Relaxed structures from a DFT study of gaseous GeMe2(tBu); name: (tert-butyl)dimethylgermanium

They can include metastable forms and fragments. An ion may have rearranged or come apart. Learned potentials proposed many of the starting structures.

The neutral form of GeMe2(tBu) (6 C, 1 Ge and 15 H atoms, doublet), relaxed in ωB97X-D3(BJ):
22
pbc="F F F"
Ge 0.084 -0.797 1.009
C 1.835 -0.265 1.731
H 1.912 0.834 1.751
H 1.952 -0.636 2.76
H 2.66 -0.662 1.122
C -1.314 -0.043 2.169
H -1.203 1.053 2.224
H -2.32 -0.273 1.789
H -1.226 -0.448 3.188
C -0.051 1.426 -0.803
C -0.126 -0.107 -0.851
C 1.005 -0.657 -1.728
C -1.485 -0.546 -1.405
H -0.158 1.848 -1.82
H -0.854 1.856 -0.182
H 0.913 1.778 -0.401
H 0.914 -0.276 -2.761
H 0.982 -1.758 -1.774
H 1.996 -0.357 -1.351
H -1.569 -1.644 -1.45
H -2.318 -0.17 -0.788
H -1.63 -0.156 -2.429

The cation of GeMe2(tBu) (6 C, 1 Ge and 15 H atoms, charge +1, singlet), relaxed in ωB97X-D3(BJ):
22
pbc="F F F"
Ge 0.139 -0.218 1.024
C 1.893 -0.266 1.784
H 2.643 0.165 1.108
H 1.908 0.245 2.758
H 2.153 -1.326 1.96
C -1.372 -0.354 2.191
H -1.984 0.558 2.085
H -2.001 -1.201 1.874
H -1.075 -0.479 3.241
C 0.014 1.617 -0.988
C -0.116 0.078 -0.874
C 0.99 -0.618 -1.682
C -1.513 -0.383 -1.309
H -0.117 1.902 -2.045
H -0.76 2.154 -0.413
H 1.006 1.984 -0.675
H 0.88 -0.352 -2.745
H 0.929 -1.715 -1.609
H 1.998 -0.303 -1.368
H -1.635 -1.474 -1.22
H -2.312 0.105 -0.729
H -1.669 -0.119 -2.368

The anion of GeMe2(tBu) (6 C, 1 Ge and 15 H atoms, charge -1, singlet), relaxed in ωB97X-D3(BJ):
22
pbc="F F F"
Ge 0.07 0.805 -1.293
C 1.405 -0.616 -1.897
H 0.891 -1.544 -2.208
H 1.96 -0.24 -2.775
H 2.145 -0.875 -1.116
C 1.436 1.952 -0.301
H 2.068 1.374 0.399
H 0.95 2.769 0.261
H 2.104 2.421 -1.046
C 0.294 -0.927 1.194
C -0.74 -0.2 0.333
C -1.479 0.828 1.193
C -1.747 -1.218 -0.209
H -0.181 -1.421 2.071
H 1.06 -0.235 1.582
H 0.817 -1.711 0.621
H -2.211 1.395 0.59
H -2.03 0.345 2.03
H -0.78 1.559 1.634
H -1.252 -1.971 -0.848
H -2.516 -0.722 -0.826
H -2.264 -1.764 0.611

The neutral form of GeMe(tBu) (5 C, 1 Ge and 12 H atoms, singlet), relaxed in ωB97X-D3(BJ):
18
pbc="F F F"
Ge 1.8 0.244 -0.25
C 1.821 0.551 1.713
H 1.776 -0.442 2.197
H 2.748 1.043 2.045
H 0.953 1.125 2.076
C -0.794 1.255 -0.508
C -0.16 -0.146 -0.493
C -0.784 -1.005 0.609
C -0.355 -0.814 -1.86
H -0.311 1.922 -1.247
H -1.862 1.196 -0.787
H -0.736 1.746 0.477
H -0.305 -1.998 0.673
H -0.706 -0.531 1.599
H -1.858 -1.176 0.408
H -1.43 -0.939 -2.09
H 0.094 -0.217 -2.671
H 0.109 -1.814 -1.893

The cation of GeMe(tBu) (5 C, 1 Ge and 12 H atoms, charge +1, doublet), relaxed in ωB97X-D3(BJ):
18
pbc="F F F"
Ge -1.097 -1.103 -0.532
C -0.034 -2.712 -0.414
H 0.731 -2.621 0.373
H 0.469 -2.838 -1.39
H -0.666 -3.595 -0.237
C 1.114 0.581 -0.766
C -0.205 0.615 0.015
C -0.01 0.405 1.523
C -1.061 1.833 -0.308
H 1.724 -0.308 -0.545
H 1.707 1.462 -0.463
H 0.962 0.657 -1.855
H -0.965 0.374 2.072
H 0.578 -0.495 1.764
H 0.557 1.269 1.912
H -0.529 2.738 0.027
H -2.031 1.804 0.211
H -1.243 1.934 -1.388

The anion of GeMe(tBu) (5 C, 1 Ge and 12 H atoms, charge -1, doublet), relaxed in ωB97X-D3(BJ):
18
pbc="F F F"
Ge -0.744 1.54 -0.852
C 0.506 0.953 -2.37
H 1.563 0.894 -2.05
H 0.224 -0.031 -2.789
H 0.447 1.692 -3.188
C 1.203 0.1 0.9
C -0.267 0.018 0.482
C -0.545 -1.357 -0.13
C -1.15 0.207 1.717
H 1.877 -0.037 0.037
H 1.461 -0.681 1.651
H 1.436 1.083 1.346
H -0.353 -2.177 0.599
H 0.091 -1.544 -1.011
H -1.596 -1.441 -0.459
H -0.952 -0.567 2.491
H -2.221 0.153 1.45
H -0.981 1.197 2.177
